Relaxed structures: amorphous Hf48Zr28Mg24 oxide

A learned potential made each cell by melting and quenching, and DFT then relaxed it at 0 K.

A cell of the glass, with its volume free (Hf17Mg9O63Zr10), relaxed in r2SCAN+rVV10:
99
Lattice="10.4868 0 0 0 10.4868 0 0 0 10.4868" pbc="T T T"
O 2.436 0.878 0.04
O 10.095 6.948 0.001
O 9.005 4.157 0.119
Mg 4.465 2.06 0.247
O 6.795 5.887 0.161
O 6.397 3.099 0.274
O 7.951 0.699 0.429
O 4.552 4.869 0.576
Hf 5.048 7.046 0.624
O 2.796 7.388 0.581
O 0.047 2.06 0.731
O 1.149 4.945 0.667
O 5.162 0.311 0.846
Mg 8.19 7.197 0.906
O 6.639 8.46 0.88
O 10.165 9.451 0.875
Hf 3.159 9.599 0.977
Mg 2.926 4.525 1.595
Hf 1.065 7.033 1.593
Zr 9.411 0.524 1.844
Mg 1.808 1.715 1.806
Hf 6.361 4.502 1.786
O 3.54 2.696 1.858
Zr 9.953 3.94 1.861
O 4.429 8.483 2.099
Mg 5.969 9.8 2.446
O 5.506 6.193 2.473
O 1.678 8.689 2.549
O 8.186 4.954 2.595
O 3.091 0.322 2.69
O 2.725 6.148 2.808
O 8.897 7.601 2.822
O 0.205 5.673 2.884
O 9.093 2.403 3.039
O 1.234 3.425 3.042
O 7.868 10.476 3.023
O 0.567 0.771 3.104
O 5.923 3.252 3.368
Hf 3.95 1.95 3.744
Hf 4.329 7.273 3.805
Mg 7.322 1.833 4.03
O 6.247 8.525 4.05
O 5.544 0.719 4.07
O 3.644 4.049 4.209
Hf 9.123 5.992 4.151
Zr 1.792 9.897 4.247
Hf 8.339 8.936 4.28
Zr 1.812 5.144 4.413
Zr 0.335 2.307 4.589
O 2.247 1.372 4.848
O 3.805 9.013 4.8
O 10.196 9.544 4.801
O 9.569 4.198 5.026
O 5.495 6.12 5.113
O 0.403 6.557 5.163
Hf 5.387 4.122 5.251
O 2.957 6.548 5.449
O 8.243 7.198 5.478
Hf 5.637 9.762 5.588
O 7.094 3.042 5.705
O 7.65 10.165 5.817
O 1.546 3.693 5.903
O 4.473 2.399 5.969
O 9.636 1.792 6.123
O 1.693 9.522 6.397
Mg 9.597 10.338 6.65
Hf 1.25 7.525 6.661
Hf 8.732 3.55 6.809
Zr 4.75 6.726 6.995
O 6.133 8.216 6.967
O 4.361 4.659 7.122
O 4.77 0.089 7.253
Hf 2.954 3.103 7.268
O 9.924 8.238 7.424
Mg 5.771 1.87 7.49
Hf 7.966 7.218 7.49
O 3.205 7.941 7.493
O 9.173 5.43 7.727
O 6.561 5.816 7.715
O 2.211 1.267 7.778
Hf 3.045 9.901 7.984
O 7.127 3.384 8.228
O 1.297 6.269 8.253
O 10.021 0.276 8.645
O 9.713 2.922 8.566
O 6.977 0.898 8.666
O 4.461 2.775 8.847
O 1.642 3.566 8.841
O 4.533 6.425 9.125
Zr 5.604 4.58 9.162
Mg 2.703 7.19 9.214
O 8.008 8.48 9.153
Zr 0.877 1.668 9.278
Zr 0.082 4.946 9.273
O 1.652 9.021 9.319
Hf 10.09 8.879 9.447
Hf 8.03 2.344 9.748
O 4.365 9.105 9.694
Zr 6.384 9.882 9.873

A cell of the glass, with its volume free (Hf17Mg8O62Zr10), relaxed in r2SCAN+rVV10:
97
Lattice="10.7266 0 0 0 10.7266 0 0 0 10.7266" pbc="T T T"
Zr 9.179 5.8 0.012
O 7.321 4.991 0.115
Hf 8.026 9.617 0.1
O 4.517 5.071 0.184
O 4.784 0.991 0.471
Zr 7.582 2.812 0.502
Mg 4.439 2.982 0.486
O 10.52 4.368 0.735
O 2.141 6.012 0.887
O 7.785 0.817 1.026
O 0.255 1.504 1.131
Hf 0.743 10.284 1.444
O 5.476 7.12 1.619
O 8.925 6.795 1.678
O 0.942 8.237 1.768
O 9.584 9.632 1.805
O 5.892 2.941 1.874
O 7.149 9.206 1.993
O 4.025 9.906 2.024
Mg 3.828 6.087 2.059
Mg 1.163 4.85 2.209
O 3.414 2.153 2.348
O 8.382 3.221 2.416
Hf 4.982 1.024 2.455
Mg 10.162 2.512 2.683
Hf 10.176 7.696 2.924
Zr 8.234 0.12 2.961
O 2.972 4.737 3.245
Hf 6.641 7.61 3.229
O 1.639 10.546 3.215
O 0.939 3.266 3.481
O 6.386 5.585 3.478
Hf 6.737 3.706 3.649
O 2.986 7.349 3.553
O 6.637 1.177 3.688
O 9.892 0.921 3.795
O 0.347 6.041 3.759
Hf 3.324 9.289 3.821
Zr 2.748 2.773 4.07
O 5.295 8.683 4.248
O 8.484 7.245 4.295
O 4.191 0.413 4.548
O 10.525 8.917 4.516
O 4.937 3.275 4.643
O 7.796 9.729 4.594
Zr 2.298 5.941 4.776
Mg 6.063 10.437 4.984
Zr 0.531 0.033 5.061
Mg 9.484 5.591 5.055
O 8.112 4.117 5.247
O 2.26 9.68 5.593
O 1.873 1.504 5.8
O 4.19 5.954 5.813
O 2.488 4.004 5.85
Hf 8.932 8.689 5.861
Hf 4.591 4 6.525
O 10.57 4.605 6.467
O 1.724 6.766 6.563
Zr 3.578 0.173 6.675
O 10.003 2.181 6.685
O 5.71 0.019 6.819
O 9.513 6.969 6.752
O 10.051 10.199 6.751
Hf 1.042 3.038 7.027
Zr 8.448 3.549 7.152
O 7.456 8.595 7.224
O 4.072 8.81 7.172
O 4.101 2.144 7.27
O 6.371 3.515 7.309
Zr 3.661 6.885 7.531
O 7.858 1.549 7.712
Zr 0.268 6.147 7.902
Mg 7.843 6.861 8.08
O 3.823 4.883 8.227
Hf 5.802 9.094 8.239
Hf 9.637 0.774 8.322
Hf 5.91 1.569 8.311
O 5.739 6.867 8.347
O 8.825 5.155 8.497
O 0.807 1.615 8.632
O 4.205 0.077 8.76
O 1.023 4.312 8.758
O 2.245 6.849 9.05
O 6.783 10.447 9.426
O 10.479 6.974 9.713
O 9.211 2.483 9.764
O 9.648 10.19 9.831
O 6.064 2.702 9.916
Hf 2.73 5.009 9.953
O 7.693 7.641 10.057
O 4.888 8.425 10.078
Hf 0.488 2.753 10.337
Hf 5.924 6.517 10.514
O 1.948 9.73 10.636
Hf 3.91 10.056 10.649
O 2.48 3.145 10.653
Mg 1.403 7.665 10.676

A cell of the glass, with its volume free (Hf18Mg9O65Zr10), relaxed in r2SCAN+rVV10:
102
Lattice="10.6428 0 0 0 10.6428 0 0 0 10.6428" pbc="T T T"
O 10.601 1.406 0.204
O 6.545 1.935 0.593
Mg 8.262 8.061 0.584
Hf 8.625 1.84 0.679
O 1.308 6.76 0.816
O 3.708 7.949 0.81
Mg 6.302 10.406 0.78
O 8.98 6.329 1.056
Zr 3.751 2.029 1.195
O 2.543 3.665 1.378
Hf 6.303 4.098 1.354
Mg 2.995 5.641 1.456
O 1.419 9.843 1.46
O 4.551 0.148 1.553
O 9.706 9.144 1.628
O 5.091 5.963 1.698
O 10.585 4.422 1.812
O 6.918 8.864 1.905
O 8.195 3.39 1.97
Mg 0.576 7.937 2.14
Zr 3.419 9.3 2.099
O 5.012 3.094 2.488
O 8.253 0.79 2.567
O 2.346 1.427 2.662
Hf 9.057 5.433 2.841
Zr 1.383 3.412 2.935
O 10.523 1.891 3.202
O 6.979 5.072 3.153
Hf 8.292 9.47 3.171
Hf 0.855 0.138 3.281
O 2.171 5.375 3.323
O 10.385 6.829 3.488
Zr 5.781 6.831 3.605
O 4.514 8.466 3.554
O 1.818 8.829 3.638
O 7.775 7.475 3.947
Hf 8.671 2.234 4.042
Mg 5.77 3.648 4.199
O 9.475 4.064 4.336
O 10.068 9.67 4.454
O 4.802 5.246 4.592
O 2.489 3.216 4.936
O 7.253 9.948 4.865
O 4.301 0.586 5.025
O 6.812 2.189 4.96
Mg 3.29 9.342 4.995
Hf 0.754 7.49 5.105
O 1.589 0.413 5.162
Hf 2.901 5.225 5.157
O 2.885 7.34 5.452
O 5.846 7.257 5.703
O 9.391 1.426 5.774
O 0.97 5.6 5.944
Hf 7.661 8.141 5.94
Hf 6.053 0.524 6.016
O 9.471 6.939 6.03
Mg 9.809 4.866 6.054
Hf 2.984 1.666 6.182
Hf 0.028 10.534 6.539
O 0.717 8.638 6.777
O 8.192 4.205 6.919
O 3.583 9.397 6.89
Hf 4.319 7.484 7.07
O 6.221 9.344 7.125
O 8.942 9.407 7.141
O 3.293 5.641 7.231
O 0.056 3.339 7.443
O 4.622 1.292 7.496
O 1.866 0.702 7.573
Hf 8.924 2.424 7.566
O 7.29 1.043 7.707
O 2.735 3.19 7.81
Mg 1.37 4.86 7.834
O 7.764 7.286 7.845
Zr 9.95 7.499 8.017
O 5.943 3.691 8.074
O 10.176 0.843 8.37
Hf 7.363 5.314 8.425
O 5.462 6.223 8.367
Zr 4.166 4.434 8.695
Zr 7.481 9.586 8.712
Zr 3.49 10.25 8.728
O 0.937 6.568 8.822
O 9.281 5.669 9.019
O 4.012 8.193 9.006
Zr 1.187 2.127 9.064
Hf 6.11 1.97 9.195
O 5.498 0.013 9.546
O 8.192 2.815 9.488
O 1.615 9.418 9.515
O 9.425 8.617 9.642
O 1.021 3.992 9.755
Mg 2.304 7.52 9.887
O 2.794 1.252 10.046
O 3.522 5.729 10.107
O 6.675 8.294 10.071
O 4.698 3.184 10.306
O 8.167 0.048 10.433
O 6.644 5.3 10.37
Hf 5.211 6.948 10.387
Hf 0.02 10.039 10.539
Zr 10.63 5.486 10.608

A cell of the glass, with its volume free (Hf17Mg9O63Zr10), relaxed in r2SCAN+rVV10:
99
Lattice="10.6198 0 0 0 10.6198 0 0 0 10.6198" pbc="T T T"
O 7.728 5.579 0.03
O 5.025 0.049 0.074
O 7.915 0.609 0.158
O 2.436 0.199 0.649
Mg 1.691 5.354 0.606
Hf 1.336 1.937 0.66
O 8.365 8.207 0.683
O 0.109 9.122 0.742
O 6.111 2.597 0.976
O 3.007 6.8 0.997
Zr 2.012 8.709 1.247
O 8.911 3.382 1.262
Hf 4.387 3.611 1.349
O 10.474 5.607 1.292
Mg 7.086 6.766 1.672
Zr 4.356 0.316 1.859
Zr 7.88 1.767 1.962
O 2.577 4.421 2.078
O 5.326 7.404 2.383
Zr 9.462 8.749 2.436
O 9.076 0.188 2.577
O 0.974 2.107 2.568
O 3.368 9.39 2.641
O 3.758 2.076 2.692
O 5.029 4.778 2.775
Zr 9.63 4.685 2.939
O 7.848 5.479 3.049
Zr 3.625 6.375 2.979
O 1.82 7.451 3.067
O 0.699 9.764 3.176
O 5.705 10.444 3.238
O 7.639 8.373 3.377
O 6.673 2.227 3.563
O 9.228 2.683 3.688
O 9.856 7.201 3.744
Hf 2.421 3.347 3.885
Hf 10.503 0.871 4.014
Hf 5.658 8.541 4.043
O 0.642 4.56 4.17
Mg 6.336 4.907 4.155
Zr 2.195 9.042 4.494
Mg 5.077 1.182 4.602
O 3.189 5.13 4.641
O 3.854 7.666 4.745
O 6.259 6.688 4.958
O 1.193 2.193 5.068
Mg 0.397 6.34 5.143
Hf 8.198 7.307 5.13
Hf 7.855 2.273 5.221
O 3.515 10.492 5.185
O 8.94 0.598 5.276
O 3.773 2.512 5.403
O 9.168 5.564 5.639
O 0.905 10.392 5.611
O 6.73 3.941 5.811
O 6.648 9.044 5.851
Mg 0.309 3.71 6.06
O 1.537 7.778 6.084
O 9.39 8.597 6.135
O 6.3 1.369 6.195
Hf 2.392 1.133 6.397
Hf 3.045 6.093 6.406
O 9.172 3.073 6.655
O 1.322 5.238 6.736
Mg 8.161 10.104 6.699
Hf 5.293 2.941 7.142
Zr 8.177 4.812 7.298
Hf 0.309 9.137 7.279
O 3.816 4.413 7.36
O 7.533 6.912 7.364
O 1.107 2.565 7.614
Hf 5.89 8.257 7.6
O 4.153 7.203 7.731
O 1.958 10.289 7.921
O 9.677 0.113 7.976
O 3.578 1.823 7.989
O 6.329 4.559 8.155
O 5.001 9.962 8.166
Mg 9.945 2.027 8.319
O 7.558 9.359 8.64
Hf 2.444 3.634 8.663
O 9.445 5.763 8.71
O 6.048 2.146 8.853
O 10.036 8.354 8.935
O 8.562 3.339 9.132
Zr 3.479 10.53 9.271
Mg 6.466 0.281 9.434
O 2.501 5.544 9.393
Zr 8.186 7.326 9.372
O 6.003 7.43 9.555
Hf 4.08 6.756 9.803
Hf 6.675 3.737 9.938
O 3.071 8.617 9.999
Hf 9.406 10.09 9.993
O 10.569 1.121 10.174
O 0.807 3.701 10.187
Hf 9.599 4.608 10.361
O 3.099 2.692 10.462
O 4.967 4.887 10.502

A cell of the glass, with its volume free (Hf17Mg8O62Zr10), relaxed in r2SCAN+rVV10:
97
Lattice="10.5329 0 0 0 10.5329 0 0 0 10.5329" pbc="T T T"
Zr 6.496 8.686 0.124
O 3.608 2.406 0.254
O 0.29 7.506 0.291
O 2.831 10.115 0.314
Zr 9.652 0.441 0.394
Hf 3.483 6.028 0.401
Hf 9.259 6.258 0.537
O 5.23 7.091 0.588
Zr 4.627 0.614 0.692
O 4.88 4.596 0.909
O 0.804 1.827 1.196
O 7.776 7.427 1.341
O 2.422 4.304 1.414
O 8.619 1.836 1.496
O 5.715 9.671 1.702
O 5.822 2.036 1.8
O 0.076 9.887 1.766
Zr 6.361 5.801 1.873
Mg 1.922 0.323 2.022
O 8.106 4.321 1.968
O 2.452 6.782 2.073
Hf 4.089 3.122 2.296
Hf 0.677 8.042 2.321
O 10.3 6.042 2.388
O 3.692 1.036 2.618
Mg 10.256 1.908 2.906
Hf 1.468 4.996 3.027
Hf 7.265 2.668 3.069
O 2.253 9.101 3.173
O 5.638 4.161 3.274
O 4.919 6.629 3.38
Mg 5.557 10.285 3.572
Mg 9.069 5.03 3.693
O 7.504 6.316 3.687
O 0.16 3.664 3.794
O 1.239 1.076 3.907
O 2.785 3.615 3.873
O 10.148 8.066 4.033
O 8.776 1.655 4.139
Hf 3.337 7.547 4.178
O 7.497 9.696 4.209
O 6.185 1.455 4.438
O 1.791 6.253 4.53
O 7.603 3.967 4.709
Hf 8.202 7.938 4.674
O 4.317 9.308 4.828
Hf 5.93 5.702 5
Hf 2.445 10.321 4.957
Hf 1.494 2.675 5.239
O 3.579 1.39 5.547
Zr 7.891 0.635 5.588
O 9.641 5.623 5.551
O 6.41 7.714 5.637
O 1.94 8.535 5.679
O 4.805 4.301 5.929
Zr 0.481 7.153 6.047
Zr 5.274 2.407 6.052
O 4.117 6.766 6.071
O 1.362 0.781 6.477
O 10.268 2.862 6.497
Hf 8.592 4.09 6.493
O 9.105 8.138 6.482
O 7.111 5.551 6.676
O 7.308 2.297 6.776
O 2.524 3.404 6.782
O 6.203 10.437 6.771
Zr 5.171 8.741 6.882
O 1.489 5.865 7.236
O 9.019 0.121 7.294
Zr 3.363 5.127 7.324
Mg 3.047 1.386 7.583
O 3.436 9.805 7.776
Hf 0.003 1.388 7.86
O 4.787 2.161 7.995
O 0.618 8.041 8.08
Mg 6.461 1.105 8.446
Hf 9.343 8.831 8.388
O 8.37 4.316 8.477
O 6.176 7.9 8.53
Hf 6.918 5.954 8.59
O 5.02 5.173 8.673
O 1.692 1.915 8.887
Mg 1.061 6.307 9.114
O 8.703 7.051 9.174
Zr 2.17 9.196 9.177
O 0.245 10.213 9.243
O 9.596 2.05 9.544
O 2.522 4.812 9.455
O 2.825 7.365 9.549
Mg 4.975 3.419 9.656
O 5.645 10.31 9.705
O 6.696 2.469 9.841
O 8.314 9.686 10.068
Hf 1.516 3.178 10.394
Hf 8.288 3.387 10.41
O 10.359 4.575 10.428
O 7.336 5.284 10.497

A cell of the glass, with its volume free (Hf17Mg9O63Zr10), relaxed in r2SCAN+rVV10:
99
Lattice="10.7217 0 0 0 10.7217 0 0 0 10.7217" pbc="T T T"
O 9.043 0.002 0.032
Hf 2.991 7.994 0.07
O 6.389 3.834 0.162
Zr 5.132 5.71 0.161
O 4.714 1.523 0.548
O 6.754 6.802 0.458
O 9.928 3.208 0.622
O 3.911 3.95 0.572
Zr 9.676 8.581 0.773
Zr 2.026 3.445 0.974
Mg 7.046 0.009 1.124
Hf 10.421 1.147 1.061
O 1.15 7.704 1.142
O 1.683 1.503 1.204
Mg 8.138 3.43 1.233
O 3.746 6.658 1.423
O 3.053 9.462 1.372
O 9.496 6.688 1.491
O 7.075 1.927 1.876
O 8.014 8.941 1.914
Hf 5.375 3.101 2.024
O 0.037 9.977 1.961
Hf 3.793 0.43 2.096
Mg 0.478 6.062 2.073
O 5.629 5.145 2.244
Zr 7.65 6.401 2.289
O 1.574 4.54 2.477
O 9.398 1.535 2.735
O 5.601 10.566 2.681
O 8.216 4.542 2.811
O 3.72 2.294 3.004
Zr 1.746 8.715 2.969
Zr 4.459 6.405 3.529
Mg 6.808 9.254 3.526
O 2.33 10.622 3.495
O 6.279 7.261 3.586
Mg 9.978 10.578 3.746
O 3.444 8.077 3.845
Hf 7.647 1.744 3.894
O 0.948 6.772 3.872
O 5.957 2.887 3.982
O 8.682 6.855 4.161
O 8.128 10.58 4.418
Mg 1.806 4.867 4.523
O 3.843 4.778 4.617
O 0.432 9.213 4.61
Mg 8.95 4.805 4.652
O 0.215 1.068 4.901
O 0.064 4.203 4.986
Zr 4.342 2.121 5.144
O 8.485 2.994 5.346
Hf 10.329 7.463 5.257
O 4.065 0.214 5.364
O 6.447 8.927 5.44
Hf 1.935 0.093 5.477
O 6.519 1.291 5.834
Zr 7.147 6.963 5.8
O 4.951 6.91 5.876
Mg 4.5 8.952 5.87
O 2.336 2.05 6.033
Hf 10.429 2.56 5.984
O 6.631 4.903 6.18
O 9.062 6.091 6.404
O 8.947 8.65 6.358
O 2.615 9.07 6.401
Hf 7.438 10.269 6.542
Hf 4.514 5.146 6.691
O 2.491 5.228 6.724
O 4.93 3.14 6.841
Hf 7.06 2.945 6.96
O 8.981 1.091 7.086
O 0.513 7.284 7.127
O 0.897 0.059 7.516
O 0.5 3.363 7.704
O 5.497 9.693 7.697
O 7.161 7.208 7.858
Hf 9.253 7.352 8.126
Hf 1.639 8.892 8.069
Mg 1.723 1.823 8.162
Zr 1.325 5.528 8.262
O 8.308 3.431 8.442
O 7.95 9.783 8.462
O 6.15 1.706 8.649
Hf 9.707 0.063 8.707
O 4.708 4.891 8.835
O 10.074 5.64 8.945
O 3.434 1.768 8.981
Zr 4.741 0.087 9.122
O 10.562 8.953 9.131
O 2.074 7.13 9.183
Hf 10.015 3.603 9.363
O 3.004 9.617 9.378
Hf 6.63 8.269 9.516
O 0.049 1.589 9.583
Hf 4.925 2.989 9.561
O 4.732 7.45 9.798
O 1.4 4.293 9.959
O 8.545 7.828 9.968
O 5.935 9.914 10.464
